Relaxed structures from a DFT study of a vacancy of S beside a vacancy of S across the layer in free-standing monolayer GeS (puckered)

They can include metastable forms and reference structures, such as a clean host or a free molecule. Learned potentials proposed many of the starting structures, and made any amorphous part.

A slab (Ge50S48), relaxed in HSE06:
98
Lattice="17.7165 0 0 0 23.2662 0 0 0 19" pbc="T T F"
Ge 17.495 22.888 7.56
S 15.825 21.27 8.033
Ge 14.206 23.083 7.981
Ge 17.709 18.401 8.054
Ge 14.099 18.463 8.109
Ge 10.61 0.104 8.217
Ge 3.507 18.544 8.19
Ge 7.04 18.618 8.229
Ge 10.577 18.578 8.206
Ge 3.25 0.12 8.298
Ge 6.933 0.19 8.32
Ge 0.01 13.833 8.326
Ge 14.155 13.819 8.32
Ge 10.718 4.577 8.428
Ge 3.584 13.837 8.353
Ge 7.12 13.827 8.357
Ge 10.632 13.819 8.351
S 15.888 16.85 8.433
S 1.607 21.617 8.44
S 12.336 21.656 8.405
Ge 6.918 4.586 8.502
Ge 14.577 4.642 8.491
Ge 7.161 9.146 8.527
Ge 10.701 9.075 8.495
Ge 14.261 9.112 8.509
S 1.802 16.847 8.475
S 12.309 16.917 8.539
S 5.123 21.847 8.531
S 8.761 21.835 8.506
S 12.682 3.043 8.561
Ge 0.063 9.206 8.567
Ge 3.578 9.201 8.573
S 5.302 16.986 8.578
S 8.8 17.005 8.581
S 8.832 3.009 8.661
S 16.708 3.203 8.66
Ge 3.173 4.876 8.665
S 1.801 12.248 8.718
S 5.359 12.227 8.721
S 8.879 12.215 8.725
S 12.397 12.212 8.704
S 15.947 12.24 8.698
S 4.999 3.105 8.81
S 8.916 7.488 8.845
S 12.503 7.475 8.822
S 16.055 7.549 8.901
S 5.363 7.59 8.89
S 1.812 7.628 9.034
Ge 16.942 1.08 9.634
Ge 1.009 3.739 9.812
S 14.67 0.545 10.229
S 17.657 19.155 10.311
S 14.139 19.292 10.373
Ge 15.957 20.855 10.393
S 10.78 0.727 10.518
S 3.444 19.363 10.455
S 10.574 19.413 10.457
S 7.002 19.471 10.471
S 3.092 0.702 10.608
S 6.941 0.748 10.639
S 3.56 14.648 10.609
S 14.143 14.649 10.569
S 7.088 14.665 10.61
S 10.602 14.653 10.606
S 17.703 14.656 10.574
Ge 1.583 20.868 10.715
Ge 12.404 20.956 10.699
Ge 12.779 2.179 10.762
S 10.747 5.099 10.763
S 7.104 5.189 10.824
S 14.366 5.156 10.81
S 7.148 9.94 10.79
S 10.682 9.884 10.752
S 14.21 9.943 10.761
S 0.024 10.032 10.816
S 3.601 10.029 10.824
Ge 1.768 16.273 10.801
Ge 12.372 16.267 10.844
Ge 15.914 16.28 10.77
Ge 5.172 21.034 10.788
Ge 8.802 21.057 10.771
Ge 8.869 2.272 10.927
Ge 5.315 16.281 10.876
Ge 8.846 16.286 10.876
Ge 4.981 2.255 11.028
S 3.559 5.431 10.965
Ge 8.933 11.531 11.028
Ge 12.421 11.534 11.008
Ge 5.404 11.611 11.038
Ge 15.935 11.62 11.017
Ge 1.81 11.652 11.041
Ge 8.95 6.721 11.119
Ge 12.522 6.714 11.097
Ge 5.439 6.921 11.186
Ge 16.012 6.881 11.205
S 0.196 5.404 11.277
Ge 0.993 1.773 11.44
Ge 1.885 7.098 11.397

A slab (Ge50S48, charge -1, net moment 1 μB), relaxed in r2SCAN+rVV10:
98
Lattice="17.6653 0 0 0 23.0312 0 0 0 19" pbc="T T F"
Ge 3.534 4.225 8.02
Ge 14.128 22.679 7.981
Ge 7.174 4.556 8.206
Ge 0.045 18.406 8.25
S 15.833 21.107 8.213
Ge 10.578 22.879 8.241
Ge 3.497 0.094 8.25
Ge 10.667 4.554 8.31
Ge 3.506 9.131 8.339
Ge 3.51 18.402 8.346
Ge 14.108 18.459 8.318
Ge 7.045 22.952 8.314
Ge 14.18 4.629 8.38
Ge 0 9.137 8.381
Ge 14.171 9.145 8.398
Ge 7.071 9.171 8.358
Ge 10.634 9.189 8.389
Ge 3.531 13.774 8.385
Ge 7.047 13.781 8.406
Ge 10.584 13.809 8.421
Ge 14.135 13.808 8.379
Ge 17.662 13.788 8.362
Ge 7.034 18.407 8.422
Ge 10.553 18.361 8.383
Ge 0.169 0.541 8.489
S 5.462 2.921 8.452
S 8.921 2.932 8.547
S 12.446 2.969 8.544
S 12.265 21.209 8.514
S 15.926 3.013 8.56
Ge 0.195 4.351 8.627
S 1.745 7.524 8.649
S 5.305 7.547 8.58
S 8.864 7.584 8.642
S 1.79 16.753 8.624
S 15.907 16.843 8.585
S 8.79 21.323 8.642
S 15.921 7.522 8.711
S 12.388 7.569 8.7
S 1.758 12.174 8.671
S 5.293 12.156 8.682
S 8.821 12.181 8.702
S 12.364 12.204 8.696
S 15.895 12.188 8.685
S 5.264 16.805 8.701
S 8.771 16.763 8.718
S 12.333 16.776 8.674
S 5.252 21.41 8.671
S 1.639 21.697 8.655
Ge 1.926 2.418 8.854
S 14.243 0.446 10.263
S 3.511 5.072 10.326
S 3.29 1.114 10.423
S 10.675 0.612 10.516
Ge 16.35 1.626 10.459
S 7.102 5.205 10.521
S 0.021 19.153 10.51
Ge 15.915 20.816 10.519
S 7.061 0.675 10.579
S 10.626 5.219 10.627
S 3.527 9.831 10.642
S 17.654 14.519 10.643
S 14.144 19.119 10.615
S 3.459 19.18 10.619
S 14.151 5.225 10.705
S 7.058 9.828 10.668
S 0.005 9.855 10.677
S 10.607 9.879 10.69
S 14.143 9.879 10.689
S 3.513 14.468 10.681
S 7.024 14.472 10.705
S 10.581 14.484 10.717
S 14.148 14.54 10.658
S 7.013 19.109 10.717
S 10.562 19.061 10.676
Ge 12.575 2.105 10.773
Ge 8.899 2.224 10.845
Ge 5.296 2.386 10.784
S 0 5.2 10.82
Ge 5.231 6.689 10.813
Ge 1.867 6.713 10.914
Ge 8.839 6.815 10.917
Ge 1.762 16.116 10.923
Ge 15.909 16.174 10.891
Ge 12.349 20.699 10.851
Ge 1.704 20.809 10.893
Ge 5.248 20.758 10.942
Ge 12.378 6.823 10.991
Ge 15.912 6.843 11.019
Ge 1.778 11.45 10.962
Ge 5.286 11.432 10.967
Ge 8.811 11.455 10.988
Ge 12.377 11.491 10.986
Ge 15.915 11.48 10.979
Ge 5.261 16.085 10.992
Ge 8.797 16.084 11.006
Ge 12.353 16.131 10.957
Ge 8.815 20.698 10.955

A slab (Ge50S48, charge -1, net moment 1 μB), relaxed in r2SCAN+rVV10:
98
Lattice="17.6653 0 0 0 23.0312 0 0 0 19" pbc="T T F"
Ge 0.084 22.839 7.825
Ge 17.629 18.339 8.329
Ge 3.406 23.016 8.283
Ge 3.537 18.358 8.373
Ge 14.126 18.436 8.445
S 1.771 21.237 8.353
Ge 7.001 0.038 8.454
Ge 14.172 0.027 8.474
Ge 14.221 4.421 8.489
Ge 6.993 4.519 8.511
Ge 10.619 4.477 8.548
Ge 3.441 4.7 8.497
Ge 0.027 9.092 8.522
Ge 14.193 9.057 8.54
Ge 3.55 13.754 8.495
Ge 7.091 13.766 8.537
Ge 10.623 13.767 8.54
Ge 14.124 13.759 8.515
Ge 17.663 13.755 8.484
Ge 7.042 18.409 8.463
Ge 10.575 18.452 8.495
Ge 10.579 23.024 8.485
Ge 3.546 9.141 8.556
Ge 10.642 9.09 8.571
Ge 7.114 9.154 8.58
S 15.941 2.786 8.745
S 5.161 2.964 8.703
Ge 0.683 3.817 8.71
S 1.763 16.75 8.676
S 15.85 16.757 8.713
S 8.774 21.436 8.747
S 12.355 21.412 8.731
S 15.956 21.447 8.67
S 5.227 21.46 8.672
S 8.79 2.914 8.816
S 12.381 2.866 8.828
S 15.961 7.454 8.814
S 1.775 12.157 8.81
S 5.326 12.155 8.834
S 15.895 12.157 8.818
S 5.304 16.764 8.767
S 8.818 16.816 8.793
S 12.351 16.844 8.79
S 1.801 7.523 8.873
S 8.857 7.508 8.875
S 12.408 7.474 8.853
S 5.342 7.569 8.866
S 12.372 12.143 8.851
S 8.863 12.163 8.86
Ge 0.67 1.475 9.724
S 2.99 0.733 10.495
S 3.462 19.148 10.639
S 17.663 19.074 10.589
S 6.876 0.671 10.75
S 6.991 19.16 10.736
S 14.167 19.183 10.726
Ge 1.685 20.788 10.701
S 14.218 0.545 10.792
S 10.559 0.612 10.8
S 0.157 5.056 10.798
S 14.214 5.113 10.793
S 7.049 5.179 10.83
S 3.575 5.256 10.805
S 0.015 9.846 10.813
S 14.173 9.808 10.83
S 3.551 9.872 10.847
S 3.525 14.496 10.773
S 7.071 14.502 10.819
S 10.608 14.531 10.817
S 14.126 14.513 10.792
S 17.661 14.511 10.758
S 10.566 19.156 10.774
Ge 4.909 2.229 10.94
S 10.637 5.16 10.851
S 10.633 9.819 10.86
S 7.102 9.875 10.874
Ge 15.981 20.764 10.949
Ge 16.155 2.199 11.02
Ge 1.76 16.132 10.996
Ge 15.895 16.134 11.022
Ge 5.202 20.774 10.962
Ge 8.777 20.765 11.039
Ge 12.372 20.783 11.025
Ge 12.449 2.144 11.123
Ge 8.734 2.207 11.1
Ge 16.045 6.64 11.084
Ge 12.459 6.732 11.136
Ge 12.41 11.416 11.139
Ge 15.916 11.441 11.113
Ge 1.766 11.467 11.112
Ge 5.319 11.481 11.137
Ge 5.288 16.111 11.066
Ge 8.829 16.137 11.088
Ge 12.376 16.146 11.082
Ge 1.76 6.756 11.175
Ge 5.34 6.847 11.159
Ge 8.851 6.752 11.155
Ge 8.885 11.461 11.156

A slab (Ge50S48, charge -1, net moment 1 μB), relaxed in HSE06:
98
Lattice="17.7165 0 0 0 23.2662 0 0 0 19" pbc="T T F"
Ge 0.071 22.994 7.789
Ge 3.404 23.189 8.26
Ge 14.246 4.421 8.434
Ge 3.545 18.521 8.439
Ge 17.675 18.502 8.393
S 1.769 21.412 8.364
Ge 7.011 -0.001 8.468
Ge 7.014 4.54 8.486
Ge 10.647 4.48 8.522
Ge 3.467 4.73 8.465
Ge 0.032 9.181 8.522
Ge 7.061 18.574 8.544
Ge 14.154 18.603 8.521
Ge 10.598 23.223 8.507
Ge 14.204 23.25 8.485
Ge 0.621 3.823 8.591
Ge 3.563 9.242 8.571
Ge 10.675 9.187 8.595
Ge 14.231 9.155 8.554
Ge 7.142 9.255 8.603
Ge 3.56 13.9 8.574
Ge 7.111 13.909 8.623
Ge 10.65 13.909 8.627
Ge 14.162 13.904 8.595
Ge 17.712 13.899 8.557
Ge 10.599 18.622 8.583
S 15.974 2.787 8.688
S 5.174 2.991 8.67
S 15.987 21.631 8.686
S 5.237 21.655 8.702
S 8.81 2.927 8.801
S 12.41 2.865 8.804
S 16.003 7.551 8.8
S 1.765 16.917 8.751
S 15.888 16.928 8.794
S 8.788 21.638 8.79
S 12.379 21.612 8.767
S 1.817 7.615 8.853
S 8.888 7.603 8.879
S 12.444 7.566 8.851
S 5.364 7.667 8.863
S 1.78 12.302 8.87
S 5.341 12.298 8.905
S 8.886 12.304 8.936
S 12.406 12.288 8.924
S 15.939 12.301 8.88
S 5.318 16.932 8.854
S 8.84 16.986 8.893
S 12.377 17.015 8.887
Ge 0.666 1.472 9.634
S 2.959 0.742 10.438
S 17.711 19.278 10.638
S 6.872 0.69 10.744
S 0.158 5.076 10.697
S 14.259 5.142 10.729
S 3.464 19.352 10.687
Ge 1.686 20.994 10.719
S 10.582 0.622 10.806
S 14.266 0.553 10.787
S 7.072 5.231 10.796
S 10.671 5.2 10.813
S 3.6 5.312 10.77
S 0.017 9.931 10.817
S 14.215 9.898 10.846
S 3.53 14.648 10.849
S 17.71 14.663 10.828
S 7.004 19.367 10.8
S 10.59 19.372 10.845
S 14.201 19.391 10.785
Ge 4.887 2.241 10.9
S 10.667 9.909 10.887
S 3.56 9.961 10.866
S 7.122 9.964 10.901
S 7.087 14.651 10.903
S 10.635 14.678 10.902
S 14.166 14.664 10.871
Ge 16.229 2.216 10.964
Ge 16.103 6.655 11.041
Ge 5.21 20.982 10.995
Ge 16.021 20.973 10.972
Ge 12.491 2.149 11.103
Ge 8.747 2.219 11.085
Ge 1.754 6.776 11.13
Ge 8.884 6.791 11.139
Ge 12.506 6.759 11.11
Ge 5.361 6.901 11.141
Ge 1.76 16.286 11.066
Ge 5.298 16.26 11.148
Ge 15.94 16.286 11.096
Ge 8.793 20.98 11.084
Ge 12.403 21.003 11.063
Ge 1.767 11.548 11.151
Ge 8.911 11.542 11.211
Ge 12.45 11.499 11.191
Ge 15.967 11.52 11.153
Ge 5.331 11.564 11.187
Ge 8.85 16.282 11.179
Ge 12.409 16.292 11.17

A slab (Ge50S48, charge -2), relaxed in r2SCAN+rVV10:
98
Lattice="17.6653 0 0 0 23.0312 0 0 0 19" pbc="T T F"
Ge 14.157 22.615 7.89
Ge 0.012 4.412 7.99
Ge 14.062 4.617 8.1
S 15.77 2.999 8.166
Ge 3.565 4.153 8.231
Ge 10.564 4.531 8.238
Ge 0.013 9.159 8.246
S 15.832 21.022 8.184
Ge 10.596 22.823 8.196
Ge 7.032 4.42 8.32
Ge 3.528 9.137 8.285
Ge 7.035 9.159 8.336
Ge 10.576 9.213 8.326
Ge 14.132 9.211 8.286
Ge 0.014 13.824 8.336
Ge 14.135 13.835 8.336
Ge 10.572 18.314 8.345
Ge 0.065 18.449 8.28
Ge 14.128 18.448 8.279
Ge 0.158 0.682 8.438
S 12.348 2.959 8.39
Ge 3.535 13.819 8.394
Ge 7.023 13.822 8.412
Ge 10.566 13.846 8.405
Ge 7.047 18.445 8.441
Ge 3.506 18.512 8.421
Ge 7.082 22.924 8.361
S 1.764 7.537 8.502
S 15.885 7.591 8.514
S 12.287 21.166 8.465
S 8.867 2.897 8.591
S 5.288 7.53 8.579
S 8.827 7.584 8.603
S 12.352 7.621 8.576
S 1.77 12.205 8.635
S 12.354 12.234 8.639
S 15.908 12.215 8.612
S 12.352 16.724 8.628
S 15.937 16.847 8.551
S 8.834 21.263 8.617
Ge 3.43 0.309 8.699
Ge 1.64 2.582 8.747
S 5.281 12.186 8.68
S 8.795 12.217 8.678
S 8.773 16.741 8.688
S 1.814 16.809 8.659
S 5.243 16.877 8.735
S 5.271 21.432 8.652
S 5.409 2.758 8.754
S 1.593 21.811 8.796
S 14.273 0.492 10.113
Ge 16.245 1.916 10.239
S 17.635 5.12 10.341
S 3.487 5.105 10.445
S 14.137 5.208 10.44
S 10.748 0.579 10.458
S 10.624 5.239 10.542
S 0.007 19.153 10.539
Ge 15.896 20.794 10.492
Ge 12.601 2.112 10.626
S 7.077 5.231 10.59
S 3.506 9.824 10.596
S 7.044 9.84 10.641
S 17.661 9.84 10.558
S 10.594 9.9 10.629
S 14.136 9.888 10.592
S 14.165 14.527 10.619
S 17.662 14.531 10.62
S 10.609 18.997 10.633
S 14.146 19.063 10.58
S 7.237 0.544 10.668
S 3.513 14.494 10.691
S 7.011 14.506 10.708
S 10.579 14.479 10.703
S 7.052 19.1 10.714
S 3.45 19.295 10.683
Ge 1.717 6.67 10.755
Ge 5.215 6.736 10.843
Ge 15.94 6.749 10.77
Ge 12.408 6.814 10.846
Ge 12.367 20.649 10.8
Ge 8.977 2.151 10.875
Ge 8.843 6.826 10.884
Ge 1.751 11.433 10.907
Ge 5.261 11.426 10.949
Ge 12.377 11.502 10.917
Ge 15.922 11.468 10.889
Ge 1.76 16.14 10.934
Ge 12.367 16.123 10.912
Ge 15.913 16.18 10.852
Ge 8.864 20.647 10.929
Ge 5.283 20.879 10.93
S 3.63 0.631 10.984
Ge 8.798 11.471 10.952
Ge 5.254 16.128 11.006
Ge 8.805 16.109 10.977
Ge 1.65 20.88 10.984
Ge 5.392 2.111 11.11

A slab (Ge50S48, charge -2), relaxed in r2SCAN+rVV10:
98
Lattice="17.6653 0 0 0 23.0312 0 0 0 19" pbc="T T F"
Ge 14.114 22.661 7.948
Ge 3.498 4.193 8.025
Ge 0.077 0.522 8.1
S 15.787 21.032 8.148
Ge 3.393 0.199 8.171
Ge 7.144 4.536 8.203
Ge 0.044 18.417 8.229
Ge 10.567 22.843 8.212
Ge 10.667 4.535 8.287
Ge 14.199 4.581 8.31
Ge 3.518 18.431 8.341
Ge 14.108 18.479 8.333
Ge 7.025 22.898 8.265
Ge 0.002 9.16 8.4
Ge 3.507 9.152 8.373
Ge 7.068 9.188 8.403
Ge 10.63 9.209 8.429
Ge 14.17 9.173 8.426
Ge -0.002 13.814 8.413
Ge 3.533 13.801 8.445
Ge 14.136 13.836 8.443
Ge 10.558 18.336 8.41
S 5.444 2.907 8.457
S 8.911 2.925 8.517
S 12.439 2.951 8.502
S 15.921 2.964 8.456
Ge 0.156 4.351 8.496
Ge 7.044 13.808 8.481
Ge 10.582 13.84 8.502
Ge 7.045 18.417 8.455
S 12.254 21.181 8.489
S 1.62 21.69 8.469
S 1.747 7.549 8.649
S 5.304 7.568 8.604
S 1.796 16.767 8.63
S 15.905 16.854 8.595
S 8.795 21.286 8.621
S 5.268 21.367 8.603
Ge 1.855 2.376 8.749
S 8.862 7.601 8.665
S 12.387 7.594 8.704
S 15.917 7.555 8.704
S 1.76 12.2 8.723
S 5.292 12.179 8.747
S 15.897 12.213 8.736
S 5.265 16.819 8.732
S 12.333 16.755 8.715
S 8.817 12.207 8.771
S 12.365 12.231 8.758
S 8.774 16.745 8.761
S 14.276 0.425 10.197
Ge 16.515 1.564 10.299
S 3.507 5.072 10.32
S 3.259 1.075 10.403
S 7.059 0.639 10.532
S 10.676 0.594 10.472
S 7.098 5.193 10.519
S 0.041 19.202 10.458
Ge 15.928 20.852 10.451
S 10.632 5.2 10.605
S 14.164 5.199 10.644
S 14.147 19.129 10.622
S 3.442 19.244 10.581
Ge 12.617 2.053 10.722
S 17.662 5.173 10.739
S 3.523 9.838 10.683
S 7.056 9.834 10.716
S 0.005 9.862 10.705
S 10.609 9.888 10.734
S 14.145 9.889 10.725
S 3.507 14.507 10.73
S 14.161 14.569 10.716
S 17.657 14.56 10.681
S 7.026 19.103 10.737
S 10.573 19.061 10.688
Ge 1.697 20.939 10.723
Ge 8.887 2.187 10.804
Ge 5.255 2.313 10.779
Ge 5.219 6.671 10.826
S 7.014 14.503 10.774
S 10.581 14.496 10.794
Ge 12.357 20.714 10.83
Ge 1.838 6.68 10.902
Ge 8.843 6.785 10.923
Ge 1.761 16.174 10.93
Ge 15.914 16.223 10.904
Ge 8.819 20.697 10.939
Ge 5.256 20.806 10.863
Ge 12.401 6.782 10.975
Ge 15.926 6.799 10.996
Ge 5.281 11.435 11.021
Ge 1.773 11.455 11.004
Ge 8.81 11.46 11.043
Ge 12.381 11.497 11.035
Ge 15.919 11.485 11.019
Ge 5.253 16.134 11.022
Ge 12.356 16.159 10.997
Ge 8.799 16.114 11.052

A slab (Ge50S48, charge -2), relaxed in HSE06:
98
Lattice="17.7165 0 0 0 23.2662 0 0 0 19" pbc="T T F"
Ge 3.505 4.165 8.034
Ge 14.161 22.828 7.986
Ge 0.102 0.491 8.122
Ge 3.406 0.147 8.236
Ge 7.174 4.515 8.221
Ge 0.049 18.605 8.237
S 15.824 21.183 8.174
Ge 10.713 4.522 8.321
Ge 14.263 4.572 8.349
Ge 3.515 9.203 8.347
Ge 3.54 18.596 8.348
Ge 14.148 18.671 8.338
Ge 10.596 23.025 8.264
Ge 7.048 23.098 8.339
Ge 0.004 9.211 8.381
Ge 7.092 9.241 8.369
Ge 14.215 9.221 8.398
Ge 10.663 9.253 8.394
Ge 0 13.931 8.358
Ge 3.543 13.917 8.393
Ge 7.067 13.923 8.43
Ge 14.177 13.954 8.387
Ge 10.586 18.506 8.417
S 5.461 2.891 8.489
S 16.003 2.965 8.52
Ge 10.614 13.959 8.45
Ge 7.07 18.575 8.463
S 12.284 21.355 8.526
S 1.634 21.881 8.536
S 8.95 2.916 8.568
S 12.497 2.95 8.563
Ge 0.186 4.355 8.578
S 5.322 7.629 8.594
S 1.806 16.939 8.604
S 15.954 17.038 8.562
S 1.752 7.608 8.661
S 12.427 7.645 8.695
S 15.966 7.611 8.712
S 8.887 7.652 8.652
S 1.765 12.314 8.667
S 5.308 12.293 8.687
S 8.846 12.321 8.709
S 12.402 12.347 8.698
S 15.944 12.33 8.676
S 8.8 16.899 8.738
S 12.364 16.921 8.687
S 5.286 16.973 8.715
S 8.816 21.477 8.68
S 5.29 21.563 8.671
Ge 1.872 2.358 8.827
S 14.338 0.372 10.224
Ge 16.605 1.518 10.331
S 3.525 5.114 10.312
S 3.257 1.082 10.449
S 10.719 0.56 10.516
S 7.118 5.231 10.517
S 0.043 19.356 10.479
Ge 15.968 21.004 10.475
S 7.08 0.631 10.596
S 10.664 5.254 10.618
S 3.535 9.947 10.636
S 17.707 14.694 10.619
S 14.186 19.28 10.638
S 3.46 19.39 10.598
S 14.209 5.26 10.666
S 7.08 9.943 10.664
S 0.004 9.975 10.664
S 10.642 9.989 10.679
S 14.187 9.996 10.675
S 3.516 14.628 10.675
S 7.037 14.617 10.721
S 10.614 14.617 10.74
S 14.204 14.703 10.653
S 10.603 19.205 10.704
Ge 12.683 1.999 10.767
Ge 5.27 2.321 10.81
S 0.002 5.247 10.792
Ge 5.235 6.712 10.811
S 7.051 19.24 10.751
Ge 1.711 21.079 10.772
Ge 8.929 2.164 10.851
Ge 1.869 6.733 10.914
Ge 8.863 6.833 10.909
Ge 1.782 11.566 10.946
Ge 1.769 16.297 10.888
Ge 15.96 16.357 10.854
Ge 5.285 20.936 10.915
Ge 12.389 20.863 10.857
Ge 12.437 6.842 10.968
Ge 15.969 6.87 11.009
Ge 5.3 11.543 10.958
Ge 8.84 11.566 10.978
Ge 12.415 11.602 10.971
Ge 15.963 11.597 10.958
Ge 5.273 16.242 10.989
Ge 8.825 16.226 11.014
Ge 12.391 16.284 10.953
Ge 8.846 20.836 10.98

A slab (Ge50S48, charge +2), relaxed in HSE06:
98
Lattice="17.7165 0 0 0 23.2662 0 0 0 19" pbc="T T F"
Ge 7.007 0.05 8.021
Ge 3.497 23.148 7.958
Ge 10.597 0.151 8.078
Ge 6.967 4.735 8.106
Ge 10.564 4.711 8.144
Ge 7.137 13.782 8.137
Ge 10.67 13.763 8.148
Ge -0.001 18.448 8.09
Ge 3.556 18.461 8.103
Ge 7.104 18.54 8.074
Ge 14.212 18.518 8.062
Ge 10.666 18.583 8.064
Ge 14.203 0.335 8.213
Ge 3.287 4.973 8.224
Ge 10.714 9.077 8.23
Ge 7.087 9.222 8.181
Ge 3.549 13.809 8.162
Ge 14.172 13.778 8.181
Ge 17.702 13.802 8.19
S 5.029 3.225 8.335
Ge 14.303 4.697 8.28
Ge 14.248 9.037 8.302
Ge 3.485 9.248 8.269
Ge 17.68 9.161 8.337
S 1.771 21.483 8.321
S 8.751 3.099 8.377
S 12.433 3.126 8.414
S 1.772 16.872 8.447
S 5.349 16.904 8.432
S 15.939 16.887 8.449
S 8.903 16.984 8.438
S 5.27 21.644 8.368
S 8.834 21.775 8.363
S 12.501 21.919 8.421
Ge 0.241 23.176 8.401
S 16.361 3.056 8.544
S 5.272 7.615 8.492
S 8.858 7.562 8.485
S 1.769 12.209 8.531
S 5.338 12.205 8.495
S 8.902 12.152 8.497
S 12.423 12.155 8.533
S 12.428 16.98 8.452
S 16.052 21.983 8.519
S 12.494 7.377 8.594
S 15.942 12.189 8.551
S 16.007 7.428 8.697
S 1.749 7.606 8.712
Ge 0.824 3.831 9.166
S 3.221 0.779 10.238
Ge 1.02 1.469 10.177
S 6.862 0.824 10.299
S 14.221 19.428 10.331
S 10.676 19.462 10.324
S 10.525 0.823 10.385
S 3.57 14.572 10.447
S 7.137 14.58 10.411
S 10.653 14.595 10.416
S 3.565 19.23 10.405
S -0.001 19.269 10.392
S 7.106 19.36 10.352
S 14.171 1.018 10.541
S 10.575 5.246 10.51
S 7.02 5.296 10.454
S 3.499 5.362 10.546
S 10.667 9.786 10.514
S 7.096 9.873 10.488
S 14.164 14.583 10.458
S 17.713 14.572 10.476
Ge 5.064 2.455 10.593
S 14.191 9.836 10.562
S 17.715 9.933 10.602
S 3.565 9.959 10.557
Ge 8.676 2.389 10.679
Ge 12.214 2.498 10.735
S 14.301 5.016 10.656
Ge 5.358 16.178 10.735
Ge 8.893 16.206 10.73
Ge 1.805 20.808 10.692
Ge 5.305 20.898 10.685
Ge 8.855 21.013 10.656
Ge 12.444 21.046 10.683
Ge 15.818 2.678 10.806
Ge 8.803 6.904 10.797
Ge 5.33 6.964 10.798
Ge 8.905 11.444 10.795
Ge 12.411 11.442 10.832
Ge 1.778 11.572 10.849
Ge 5.364 11.554 10.808
Ge 1.785 16.166 10.763
Ge 12.408 16.204 10.751
Ge 15.936 16.178 10.765
Ge 16.016 20.89 10.798
S 0.181 5.214 10.924
Ge 12.394 6.749 10.881
Ge 15.916 11.518 10.862
Ge 16.01 6.751 10.98
Ge 1.83 7.004 11.042

A slab (Ge50S48, charge +1, net moment 1 μB), relaxed in HSE06:
98
Lattice="17.7165 0 0 0 23.2662 0 0 0 19" pbc="T T F"
Ge 17.486 22.827 7.542
Ge 17.702 18.363 8.045
Ge 14.172 23.054 7.98
Ge 14.093 18.433 8.1
S 15.812 21.253 8.061
Ge 3.503 18.499 8.164
Ge 7.033 18.594 8.211
Ge 10.571 18.563 8.196
Ge 3.258 0.11 8.327
Ge 10.597 0.132 8.27
Ge 0.007 13.79 8.298
Ge 3.582 13.8 8.318
Ge 7.124 13.797 8.316
Ge 10.634 13.787 8.312
Ge 14.154 13.78 8.29
Ge 6.926 0.233 8.387
S 15.883 16.825 8.428
S 12.312 21.661 8.449
Ge 10.696 4.637 8.499
Ge 7.167 9.131 8.527
Ge 10.699 9.053 8.491
Ge 14.257 9.106 8.521
S 1.794 16.816 8.461
S 12.301 16.901 8.529
S 1.608 21.626 8.45
S 12.669 3.104 8.637
Ge 6.955 4.645 8.569
Ge 14.51 4.724 8.609
Ge 0.061 9.22 8.595
Ge 3.589 9.217 8.595
S 5.3 16.957 8.556
S 8.796 16.991 8.566
S 5.112 21.879 8.605
S 8.742 21.88 8.573
S 8.831 3.044 8.729
S 1.8 12.209 8.703
S 5.362 12.198 8.695
S 8.881 12.184 8.693
S 12.396 12.177 8.683
S 15.945 12.2 8.686
Ge 3.257 4.987 8.762
S 12.507 7.451 8.849
S 5.001 3.171 8.871
S 16.71 3.253 8.873
S 8.916 7.466 8.877
S 16.059 7.546 8.943
S 5.36 7.58 8.928
S 1.819 7.647 9.085
Ge 16.85 1.052 9.596
Ge 1.004 3.959 9.861
S 14.656 0.548 10.245
S 17.653 19.123 10.317
S 3.438 19.321 10.445
S 14.129 19.26 10.379
Ge 15.945 20.805 10.435
S 14.138 14.613 10.544
S 6.992 19.443 10.471
S 10.56 19.394 10.462
S 10.78 0.763 10.579
S 3.56 14.61 10.58
S 7.089 14.633 10.576
S 10.598 14.622 10.573
S 17.701 14.615 10.551
S 3.07 0.754 10.681
S 6.927 0.807 10.712
S 10.683 9.87 10.742
Ge 1.585 20.805 10.732
Ge 12.393 20.918 10.74
Ge 12.747 2.22 10.831
S 10.738 5.129 10.842
S 7.152 9.938 10.783
S 14.205 9.936 10.77
S 0.024 10.036 10.84
S 3.612 10.045 10.841
Ge 1.767 16.225 10.792
Ge 12.366 16.229 10.836
Ge 15.909 16.232 10.767
Ge 5.164 20.971 10.842
Ge 8.789 21.023 10.821
S 7.107 5.216 10.899
S 14.342 5.217 10.914
Ge 5.315 16.24 10.859
Ge 8.845 16.252 10.863
Ge 8.877 2.322 11.001
Ge 8.939 11.53 11.008
Ge 12.412 11.532 10.999
Ge 5.421 11.628 11.025
Ge 15.925 11.625 11.018
Ge 1.813 11.669 11.041
Ge 5.034 2.346 11.092
S 3.572 5.495 11.067
Ge 1.037 1.81 11.189
Ge 8.95 6.765 11.176
Ge 12.488 6.78 11.154
Ge 5.472 6.981 11.243
Ge 15.983 6.976 11.258
S 0.199 5.507 11.387
Ge 1.911 7.209 11.458
